Relaxed point defects in YTaO4 (P2/c)

Each is one defect in a periodic cell, named by the atoms that it adds and removes. Nearby atoms may have rearranged, and its site needn't be the most stable one. Unless it was free, the lattice is the bulk crystal's, which may come from another functional.

Fe in place of one Ta atom (FeO48Ta11Y12, charge +3, atomic moments summing to 3.7 μB), loosely relaxed in r2SCAN:
72
Lattice="5.7118 -5.4594 -5.2723 5.7118 5.4594 -5.2723 3.9223 0 10.5422" pbc="T T T"
O 9.874 -0.42 -8.407
Y 10.983 -1.255 -6.572
Ta 8.419 1.681 -6.587
O 9.602 0.456 -5.775
O 7.098 2.353 -5.292
O 7.121 -3.077 -5.249
O 9.408 -2.395 -5.166
O 12.049 -0.413 -4.727
O 7.185 -0.596 -4.633
Y 5.537 -4.194 -3.957
Fe 8.071 -1.929 -3.999
Y 10.711 1.354 -4.009
Ta 8.12 3.809 -3.955
Y 5.545 1.348 -3.898
O 9.04 -0.652 -3.268
O 4.195 -0.415 -3.182
O 6.804 -2.412 -2.761
O 9.114 -3.031 -2.684
O 6.797 3.088 -2.664
O 4.059 -3.033 -2.576
O 9.145 2.341 -2.62
O 4.053 2.431 -2.538
O 6.615 -5.001 -2.102
O 6.642 0.46 -2.126
O 11.68 0.456 -2.129
Ta 7.812 -3.781 -1.346
Y 5.266 -1.255 -1.336
Y 10.399 -1.29 -1.266
Ta 2.715 1.657 -1.307
Ta 7.82 1.682 -1.314
O 9.021 0.444 -0.56
O 14.076 0.428 -0.533
O 3.916 0.456 -0.53
O 6.483 -3.024 -0.098
O 6.468 2.428 -0.053
O 11.608 2.414 -0.069
O 3.739 -2.371 0.031
O 8.858 -2.397 0.033
O 8.843 3.061 0.052
O 1.216 -0.457 0.515
O 6.371 -0.417 0.506
O 11.45 -0.436 0.537
Ta 12.636 -1.653 1.34
Ta 7.535 -1.648 1.301
Y 4.99 1.274 1.32
Y 10.082 1.293 1.32
Ta 7.511 3.803 1.328
O 3.596 -0.448 2.124
O 8.722 -0.437 2.111
O 8.691 5.031 2.115
O 6.188 -2.402 2.542
O 11.307 -2.408 2.599
O 6.188 3.06 2.602
O 11.322 3.053 2.581
O 8.554 -3.044 2.692
O 8.557 2.415 2.705
O 6.086 0.432 3.165
O 11.146 0.439 3.202
Ta 7.203 -3.803 3.933
Y 4.674 -1.282 3.95
Y 9.779 -1.298 3.926
Ta 7.251 1.657 3.974
Y 9.777 4.176 3.955
O 3.303 0.475 4.715
O 8.481 0.455 4.766
O 5.899 2.416 5.217
O 8.263 -2.403 5.31
O 8.265 3.056 5.365
O 5.762 -0.43 5.788
Ta 6.939 -1.656 6.58
Y 4.367 1.283 6.588
O 5.438 0.455 8.448

Fe in place of one Ta atom (FeO48Ta11Y12, charge +2, atomic moments summing to 1 μB), loosely relaxed in r2SCAN:
72
Lattice="5.7118 -5.4594 -5.2723 5.7118 5.4594 -5.2723 3.9223 0 10.5422" pbc="T T T"
O 9.868 -0.409 -8.383
Ta 8.417 1.694 -6.587
Y 10.969 -1.235 -6.546
O 9.562 0.46 -5.748
O 6.946 -2.957 -5.387
O 7.105 2.33 -5.25
O 9.409 -2.593 -5.024
O 7.193 -1.519 -5.019
O 12.025 -0.426 -4.722
Y 10.688 1.357 -3.99
Ta 8.121 3.818 -3.956
Y 5.49 -4.208 -3.935
Y 5.488 1.411 -3.912
Fe 8.416 -1.95 -3.67
O 9.126 -0.57 -3.205
O 4.196 -0.399 -3.193
O 6.988 -2.446 -2.707
O 6.771 3.134 -2.663
O 4.085 -3.026 -2.588
O 9.121 2.366 -2.641
O 9.277 -3.096 -2.49
O 4.057 2.454 -2.517
O 6.657 0.468 -2.233
O 6.601 -4.991 -2.092
O 11.678 0.484 -2.124
Y 5.276 -1.25 -1.389
Ta 7.825 -3.831 -1.273
Y 10.418 -1.286 -1.254
Ta 2.753 1.685 -1.309
Ta 7.793 1.68 -1.347
O 3.921 0.44 -0.572
O 9.005 0.459 -0.6
O 14.074 0.465 -0.517
O 6.474 -3.057 -0.069
O 6.46 2.409 -0.06
O 11.581 2.42 -0.055
O 3.732 -2.337 0.008
O 8.839 3.07 0.044
O 8.846 -2.404 0.051
O 6.348 -0.44 0.438
O 1.235 -0.405 0.513
O 11.44 -0.397 0.538
Ta 7.495 -1.655 1.28
Ta 12.611 -1.608 1.33
Y 5.032 1.214 1.325
Y 10.06 1.33 1.301
Ta 7.524 3.814 1.327
O 8.665 -0.393 2.026
O 3.596 -0.444 2.129
O 8.695 5.04 2.125
O 6.164 -2.373 2.556
O 11.312 -2.374 2.58
O 6.205 3.082 2.608
O 11.332 3.101 2.614
O 8.535 -3.025 2.673
O 8.569 2.431 2.696
O 6.101 0.437 3.177
O 11.115 0.485 3.206
Y 9.663 -1.249 3.802
Ta 7.187 -3.778 3.941
Y 4.673 -1.273 3.975
Ta 7.244 1.689 3.964
Y 9.77 4.205 3.951
O 3.303 0.427 4.774
O 8.489 0.507 4.758
O 5.9 2.434 5.229
O 8.223 -2.359 5.275
O 8.264 3.104 5.367
O 5.748 -0.415 5.813
Ta 6.934 -1.638 6.58
Y 4.375 1.3 6.602
O 5.425 0.521 8.495

Fe in place of one Ta atom (FeO96Ta23Y24, charge -1, atomic moments summing to 3.8 μB), relaxed in r2SCAN:
144
Lattice="-6.3083 0 10.5438 -4.5188 10.9189 -5.2707 -4.5188 -10.9189 -5.2707" pbc="T T T"
O -7.954 -2.399 -7.942
O -7.997 3.027 -7.903
O -8.109 0.427 -7.373
Ta -6.907 -3.803 -6.581
Y -9.478 -1.279 -6.593
Ta -6.959 1.715 -6.624
O -5.71 -5.003 -5.778
O -10.863 0.453 -5.792
O -5.732 0.489 -5.826
O -5.744 5.92 -5.799
O -8.249 -3.083 -5.309
O -8.267 2.386 -5.28
O -5.901 -7.83 -5.237
O -5.889 -2.378 -5.239
O -5.906 3.092 -5.233
O -5.891 8.541 -5.233
O -8.414 -0.466 -4.745
O -8.409 5.01 -4.742
Ta -7.229 -7.123 -3.953
Y -9.783 -4.18 -3.952
Ta -7.221 -1.669 -3.955
Y -9.783 1.271 -3.952
Y -4.677 1.285 -3.974
Y -4.662 6.728 -3.955
Y -4.622 -9.598 -3.933
Y -4.637 -4.199 -3.934
Ta -7.232 3.798 -3.943
O -6.047 -5.91 -3.156
O -11.153 -0.466 -3.16
O -6.039 -0.452 -3.162
O -6.038 5.01 -3.151
O -6.038 10.469 -3.152
O -8.557 -2.385 -2.674
O -3.441 -2.375 -2.672
O -8.557 3.074 -2.657
O -3.442 3.082 -2.677
O -6.213 -8.536 -2.608
O -11.318 -3.083 -2.595
O -6.187 -3.074 -2.6
O -11.3 2.386 -2.625
O -6.187 2.388 -2.596
O -6.19 7.844 -2.6
O -8.711 -5.002 -2.113
O -3.622 -4.976 -2.077
O -8.703 0.452 -2.113
O -3.591 0.46 -2.12
O -8.703 5.921 -2.117
O -3.575 5.908 -2.112
Ta -7.527 -9.251 -1.318
Y -4.939 -6.751 -1.334
Ta -7.522 -3.791 -1.317
Ta -2.408 -3.782 -1.315
Y -10.089 -1.279 -1.311
Y -4.963 -1.268 -1.318
Ta -12.608 1.715 -1.28
Ta -7.521 1.668 -1.316
Ta -2.404 1.668 -1.319
Y -10.109 4.168 -1.299
Y -4.96 4.182 -1.318
Ta -7.526 7.128 -1.316
O -11.472 -5.01 -0.52
O -6.344 -4.998 -0.517
O -11.458 0.427 -0.531
O -6.335 0.456 -0.52
O -1.224 0.467 -0.511
O -6.337 5.917 -0.521
O -8.861 -8.531 -0.038
O -6.491 -7.844 0.023
O -8.858 -3.075 -0.033
O -3.739 -3.061 -0.03
O -11.612 -2.399 0.038
O -6.494 -2.375 0.032
O -8.835 2.382 -0.025
O -3.742 2.39 -0.039
O -11.571 3.027 -0.001
O -6.48 3.079 0.04
O -8.86 7.844 -0.034
O -6.49 8.533 0.041
O -9.01 -5.91 0.518
O -14.122 -0.457 0.535
O -9.01 -0.45 0.518
O -3.888 -0.446 0.523
O -9.001 5.009 0.523
O -3.89 5.013 0.519
Ta -7.816 -7.121 1.309
Y -10.385 -4.191 1.322
Y -5.264 -4.179 1.319
Ta -12.937 -1.669 1.32
Ta -7.829 -1.656 1.315
Ta -2.7 -1.656 1.322
Y -10.426 1.322 1.299
Y -5.265 1.284 1.319
Fe -12.937 3.799 1.322
Ta -7.819 3.796 1.319
Y -10.41 6.72 1.302
Ta -7.827 9.25 1.321
O -11.749 -5.914 2.13
O -6.639 -5.909 2.109
O -11.753 -0.456 2.105
O -6.641 -0.446 2.115
O -11.832 4.982 2.057
O -6.64 5.013 2.118
O -9.143 -7.827 2.599
O -9.157 -2.378 2.6
O -4.035 -2.375 2.606
O -9.147 3.089 2.603
O -4.05 3.079 2.598
O -9.158 8.54 2.606
O -11.895 -3.074 2.681
O -6.789 -3.06 2.668
O -11.912 2.428 2.657
O -6.787 2.39 2.676
O -9.306 0.467 3.148
O -9.337 5.915 3.146
O -9.316 -10.43 3.192
O -9.304 -5 3.167
O -4.194 0.456 3.157
Y -10.733 4.17 3.904
Ta -8.141 7.116 3.948
Y -10.623 -6.749 4.007
Ta -8.12 -3.782 3.953
Y -5.567 -1.267 3.955
Y -10.685 -1.25 3.95
Ta -8.125 1.668 3.956
Y -5.569 4.183 3.955
Y -10.671 9.669 3.96
O -6.906 -4.975 4.715
O -6.938 0.46 4.757
O -9.45 -3.07 5.242
O -9.453 2.384 5.234
O -9.461 7.844 5.23
O -9.446 -8.493 5.251
O -7.088 -2.375 5.31
O -7.087 3.083 5.314
O -4.49 -0.452 5.799
O -9.601 -0.447 5.79
O -9.607 5.005 5.781
O -9.522 -5.939 5.855
Ta -8.419 -1.656 6.591
Y -5.852 1.285 6.611
Ta -8.418 3.808 6.591
O -7.236 -0.447 7.39
O -7.387 -3.069 7.94
O -7.385 2.383 7.948

Fe in place of one Ta atom (FeO96Ta23Y24, charge -2, atomic moments summing to 4.8 μB), relaxed in r2SCAN:
144
Lattice="-6.3083 0 10.5438 -4.5188 10.9189 -5.2707 -4.5188 -10.9189 -5.2707" pbc="T T T"
O -7.964 -2.391 -7.949
O -7.93 3.03 -7.915
O -8.089 0.433 -7.376
Ta -6.927 -3.795 -6.587
Y -9.473 -1.266 -6.591
Ta -6.918 1.704 -6.61
O -5.768 -5.015 -5.791
O -5.757 0.444 -5.77
O -10.854 0.456 -5.794
O -5.759 5.922 -5.759
O -8.262 -3.077 -5.307
O -8.258 2.386 -5.279
O -5.918 -7.83 -5.245
O -5.898 -2.388 -5.241
O -5.897 3.078 -5.2
O -5.887 8.545 -5.229
O -8.42 -0.465 -4.733
O -8.415 5.003 -4.742
Ta -7.227 -7.123 -3.956
Y -9.783 -4.177 -3.952
Y -4.621 -4.234 -3.976
Ta -7.218 -1.668 -3.952
Y -9.783 1.28 -3.952
Y -4.679 1.283 -3.963
Y -4.666 6.728 -3.95
Y -4.594 -9.588 -3.94
Ta -7.238 3.791 -3.937
O -11.146 -0.465 -3.17
O -6.034 10.473 -3.152
O -6.051 -5.918 -3.146
O -6.044 -0.456 -3.141
O -6.051 5.006 -3.14
O -8.557 -2.383 -2.672
O -3.441 -2.38 -2.678
O -3.448 3.086 -2.668
O -6.195 -8.537 -2.615
O -11.304 -3.077 -2.597
O -6.191 -3.079 -2.603
O -11.308 2.386 -2.625
O -6.197 2.384 -2.581
O -8.564 3.075 -2.646
O -6.194 7.846 -2.597
O -8.704 -5.003 -2.119
O -3.613 -4.988 -2.082
O -8.712 0.456 -2.11
O -3.597 0.459 -2.11
O -8.711 5.912 -2.114
O -3.601 5.915 -2.112
Ta -7.516 -9.253 -1.329
Y -4.911 -6.764 -1.347
Ta -7.513 -3.796 -1.319
Ta -2.402 -3.793 -1.319
Y -10.093 -1.267 -1.313
Y -4.96 -1.281 -1.317
Ta -12.648 1.704 -1.294
Ta -7.531 1.665 -1.305
Ta -2.401 1.669 -1.314
Y -10.137 4.155 -1.286
Y -4.966 4.181 -1.315
Ta -7.534 7.123 -1.315
O -11.447 -5.004 -0.522
O -6.336 -5.006 -0.52
O -11.477 0.433 -0.528
O -6.344 0.45 -0.515
O -1.225 0.463 -0.507
O -6.343 5.916 -0.515
O -8.851 -8.535 -0.052
O -6.484 -7.843 0.012
O -8.853 -3.074 -0.036
O -3.733 -3.071 -0.033
O -11.602 -2.391 0.045
O -6.492 -2.382 0.035
O -8.853 2.381 -0.019
O -3.755 2.384 -0.038
O -11.636 3.029 0.011
O -6.487 3.072 0.043
O -8.857 7.839 -0.031
O -6.49 8.536 0.038
O -8.997 -5.913 0.507
O -14.119 -0.455 0.525
O -3.891 -0.455 0.524
O -9.013 -0.446 0.519
O -8.997 5 0.513
O -3.901 5.007 0.523
Ta -7.809 -7.128 1.304
Y -10.382 -4.191 1.317
Y -5.264 -4.187 1.319
Ta -12.937 -1.665 1.32
Ta -7.835 -1.657 1.314
Ta -2.694 -1.657 1.324
Y -10.454 1.331 1.307
Y -5.264 1.275 1.319
Ta -7.82 3.796 1.323
Fe -12.937 3.89 1.32
Y -10.427 6.685 1.343
Ta -7.83 9.251 1.319
O -11.749 -5.918 2.124
O -6.633 -5.916 2.109
O -11.755 -0.456 2.114
O -6.638 -0.455 2.114
O -6.629 5.007 2.115
O -11.716 5.053 2.137
O -9.15 -7.842 2.567
O -9.161 -2.373 2.596
O -4.037 -2.382 2.602
O -9.13 3.088 2.612
O -4.042 3.071 2.595
O -9.149 8.531 2.608
O -11.904 -3.077 2.674
O -6.796 -3.07 2.671
O -6.774 2.384 2.675
O -11.807 2.355 2.786
O -9.29 -10.475 3.137
O -9.289 -4.997 3.126
O -9.304 0.463 3.145
O -4.184 0.45 3.152
O -9.28 5.904 3.158
Y -10.739 4.18 3.894
Y -10.667 9.671 3.948
Y -10.617 -6.739 4.016
Ta -8.127 -3.793 3.956
Y -5.569 -1.281 3.954
Y -10.688 -1.248 3.962
Ta -8.128 1.669 3.952
Y -5.563 4.181 3.953
Ta -8.121 7.124 3.954
O -6.915 -4.988 4.719
O -6.932 0.459 4.748
O -9.549 -8.564 5.125
O -9.457 -3.04 5.219
O -9.44 2.368 5.249
O -9.451 7.841 5.237
O -7.087 -2.38 5.315
O -7.081 3.086 5.305
O -9.64 -5.866 5.774
O -4.484 -0.457 5.779
O -9.6 -0.439 5.798
O -9.607 5.001 5.787
Ta -8.418 -1.658 6.591
Y -5.85 1.283 6.601
Ta -8.418 3.8 6.591
O -7.236 -0.439 7.383
O -7.397 2.368 7.932
O -7.38 -3.04 7.962

Fe in place of one Ta atom (FeO96Ta23Y24, atomic moments summing to 2.9 μB), relaxed in r2SCAN:
144
Lattice="-6.3083 0 10.5438 -4.5188 10.9189 -5.2707 -4.5188 -10.9189 -5.2707" pbc="T T T"
O -7.952 -2.393 -7.933
O -7.918 3.143 -7.937
O -8.128 0.478 -7.386
Ta -6.906 -3.808 -6.578
Y -9.482 -1.276 -6.592
Ta -6.938 1.704 -6.62
O -5.694 -5.004 -5.776
O -10.861 0.459 -5.787
O -5.733 0.488 -5.832
O -5.741 5.911 -5.818
O -8.248 -3.081 -5.307
O -8.272 2.406 -5.319
O -5.888 -7.842 -5.232
O -5.886 -2.382 -5.236
O -5.898 3.082 -5.249
O -5.894 8.533 -5.236
O -8.407 -0.454 -4.755
O -8.405 5.024 -4.746
Y -4.662 -9.625 -3.951
Ta -7.221 -7.12 -3.954
Y -9.783 -4.181 -3.952
Ta -7.223 -1.667 -3.958
Y -9.783 1.283 -3.952
Y -4.672 1.28 -3.968
Ta -7.229 3.8 -3.959
Y -4.665 6.727 -3.957
Y -4.65 -4.182 -3.926
O -6.039 -5.9 -3.164
O -6.039 -0.45 -3.168
O -6.036 5.007 -3.163
O -6.042 10.469 -3.152
O -11.16 -0.454 -3.149
O -8.557 -2.381 -2.673
O -3.44 -2.37 -2.667
O -8.557 3.083 -2.676
O -3.441 3.077 -2.676
O -6.182 -8.518 -2.591
O -11.319 -3.081 -2.597
O -6.186 -3.073 -2.603
O -11.295 2.406 -2.585
O -6.194 2.389 -2.606
O -6.191 7.844 -2.601
O -8.71 -5.002 -2.112
O -3.626 -4.968 -2.093
O -8.705 0.459 -2.117
O -3.592 0.459 -2.123
O -8.705 5.923 -2.115
O -3.571 5.906 -2.115
Ta -7.52 -9.243 -1.313
Y -4.951 -6.715 -1.326
Ta -7.525 -3.787 -1.318
Ta -2.413 -3.783 -1.316
Y -10.085 -1.275 -1.313
Y -4.968 -1.264 -1.319
Ta -12.629 1.703 -1.284
Ta -7.528 1.676 -1.321
Ta -2.409 1.667 -1.32
Y -10.098 4.203 -1.308
Y -4.964 4.185 -1.319
Ta -7.523 7.131 -1.316
O -11.477 -5.012 -0.519
O -6.342 -4.995 -0.519
O -11.438 0.479 -0.519
O -6.341 0.467 -0.524
O -1.227 0.457 -0.515
O -6.338 5.918 -0.522
O -8.855 -8.53 -0.028
O -6.492 -7.836 0.042
O -8.857 -3.075 -0.033
O -3.743 -3.057 -0.03
O -11.615 -2.392 0.028
O -6.495 -2.373 0.032
O -8.866 2.401 -0.043
O -3.738 2.394 -0.038
O -11.649 3.143 0.032
O -6.496 3.083 0.038
O -8.862 7.845 -0.03
O -6.491 8.538 0.04
O -9.012 -5.913 0.529
O -14.128 -0.469 0.535
O -9.006 -0.45 0.519
O -3.89 -0.442 0.522
O -9.009 5.018 0.53
O -3.883 5.013 0.517
Ta -7.819 -7.119 1.325
Y -10.382 -4.192 1.324
Y -5.264 -4.169 1.319
Ta -12.937 -1.676 1.32
Ta -7.823 -1.658 1.319
Ta -2.707 -1.658 1.318
Y -10.385 1.294 1.318
Y -5.265 1.285 1.319
Fe -12.937 3.687 1.32
Ta -7.827 3.799 1.32
Y -10.398 6.737 1.293
Ta -7.824 9.252 1.325
O -11.75 -5.917 2.13
O -6.644 -5.895 2.113
O -11.747 -0.468 2.104
O -6.64 -0.442 2.116
O -11.892 4.871 2.066
O -6.648 5.013 2.121
O -9.151 -7.837 2.616
O -9.154 -2.386 2.603
O -4.034 -2.372 2.606
O -11.937 2.372 2.597
O -9.161 3.077 2.599
O -4.034 3.083 2.6
O -9.162 8.538 2.603
O -11.897 -3.084 2.679
O -6.787 -3.058 2.667
O -6.792 2.394 2.675
O -9.354 5.915 3.143
O -9.316 -10.431 3.199
O -9.307 -5.009 3.186
O -9.302 0.457 3.152
O -4.188 0.466 3.161
Y -10.682 -1.27 3.948
Y -10.712 4.164 3.927
Ta -8.143 7.111 3.945
Y -10.645 -6.755 3.983
Ta -8.116 -3.783 3.954
Y -5.562 -1.264 3.956
Ta -8.121 1.667 3.957
Y -5.566 4.186 3.956
Y -10.675 9.649 3.963
O -6.903 -4.968 4.73
O -6.937 0.459 4.76
O -9.456 2.385 5.23
O -9.459 7.835 5.232
O -9.42 -8.547 5.313
O -9.446 -3.098 5.255
O -7.09 -2.371 5.304
O -7.088 3.077 5.313
O -9.463 -6.049 5.844
O -9.603 -0.458 5.784
O -4.49 -0.45 5.806
O -9.606 5.002 5.78
Ta -8.419 -1.661 6.591
Y -5.857 1.28 6.605
Ta -8.419 3.803 6.59
O -7.234 -0.458 7.396
O -7.391 -3.098 7.926
O -7.382 2.385 7.951
